Relaxed structures: P42/mnm TiO2(101) on P-31m SrSb2O6(11-20)

2 cells of TiO2(101) on 1 of SrSb2O6(11-20), with [10-1] along [0001]; the film is strained by −0.2% and −2.0% in the plane and +1.2% along its normal. The learned potential PET-MAD placed the film on the substrate, for up to three pairs of terminations. DFT then relaxed up to 6 Å on each side of the interface, with the rest of the substrate held and the rest of the film rigid, and the same atoms of each slab alone.

The strained slab of P42/mnm TiO2(101) alone (64 O and 32 Ti atoms), relaxed in r2SCAN+rVV10:
96
Lattice="5.3474 0 0 0 9.1558 0 0 0 32" pbc="T T F"
O 2.379 0.145 6.507
O 5.053 4.303 6.506
O 2.379 4.722 6.507
O 5.053 8.88 6.506
Ti 0.925 0.871 7.309
Ti 3.601 3.575 7.309
Ti 0.926 5.449 7.308
Ti 3.6 8.154 7.308
O 4.635 1.959 7.961
O 1.962 2.488 7.962
O 4.635 6.537 7.962
O 1.961 7.066 7.962
O 0.812 0.185 9.005
O 3.487 4.262 9.005
O 0.813 4.763 9.004
O 3.486 8.84 9.004
Ti 4.575 1.168 9.689
Ti 1.902 3.279 9.687
Ti 4.575 5.746 9.689
Ti 1.902 7.856 9.687
O 3.057 1.968 10.484
O 0.384 2.48 10.484
O 3.058 6.546 10.484
O 0.384 7.058 10.484
O 4.58 0.204 11.453
O 1.906 4.244 11.453
O 4.579 4.782 11.454
O 1.906 8.822 11.453
Ti 3.042 1.078 12.227
Ti 0.37 3.367 12.226
Ti 3.042 5.656 12.227
Ti 0.37 7.945 12.226
O 1.502 1.965 12.998
O 4.178 2.483 12.995
O 1.502 6.543 12.998
O 4.178 7.061 12.995
O 3.011 0.19 13.972
O 0.337 4.252 13.975
O 3.011 4.768 13.972
O 0.337 8.83 13.975
Ti 1.472 1.078 14.743
Ti 4.147 3.367 14.741
Ti 1.472 5.656 14.743
Ti 4.147 7.945 14.741
O 5.28 1.965 15.513
O 2.608 2.483 15.511
O 5.28 6.543 15.513
O 2.608 7.061 15.511
O 1.441 0.19 16.487
O 4.115 4.252 16.49
O 1.441 4.768 16.487
O 4.115 8.83 16.49
Ti 5.25 1.078 17.258
Ti 2.578 3.367 17.257
Ti 5.25 5.656 17.258
Ti 2.578 7.945 17.257
O 3.71 1.965 18.029
O 1.038 2.483 18.026
O 3.71 6.543 18.029
O 1.038 7.061 18.026
O 5.219 0.19 19.003
O 2.545 4.252 19.006
O 5.219 4.768 19.003
O 2.545 8.83 19.006
Ti 3.68 1.078 19.774
Ti 1.008 3.367 19.772
Ti 3.68 5.656 19.774
Ti 1.008 7.945 19.772
O 2.152 1.954 20.542
O 4.825 2.491 20.546
O 2.152 6.531 20.542
O 4.825 7.069 20.546
O 3.671 0.184 21.519
O 0.998 4.257 21.52
O 3.671 4.762 21.519
O 0.998 8.835 21.52
Ti 2.153 0.977 22.317
Ti 4.826 3.464 22.313
Ti 2.153 5.555 22.317
Ti 4.826 8.041 22.313
O 0.577 1.978 22.993
O 3.25 2.464 22.992
O 0.577 6.556 22.993
O 3.25 7.042 22.992
O 2.086 0.194 24.044
O 4.758 4.249 24.046
O 2.086 4.772 24.044
O 4.758 8.827 24.046
Ti 0.46 1.292 24.68
Ti 3.136 3.147 24.681
Ti 0.46 5.87 24.68
Ti 3.136 7.725 24.681
O 4.358 2.006 25.499
O 1.683 2.437 25.497
O 4.358 6.584 25.499
O 1.683 7.015 25.497
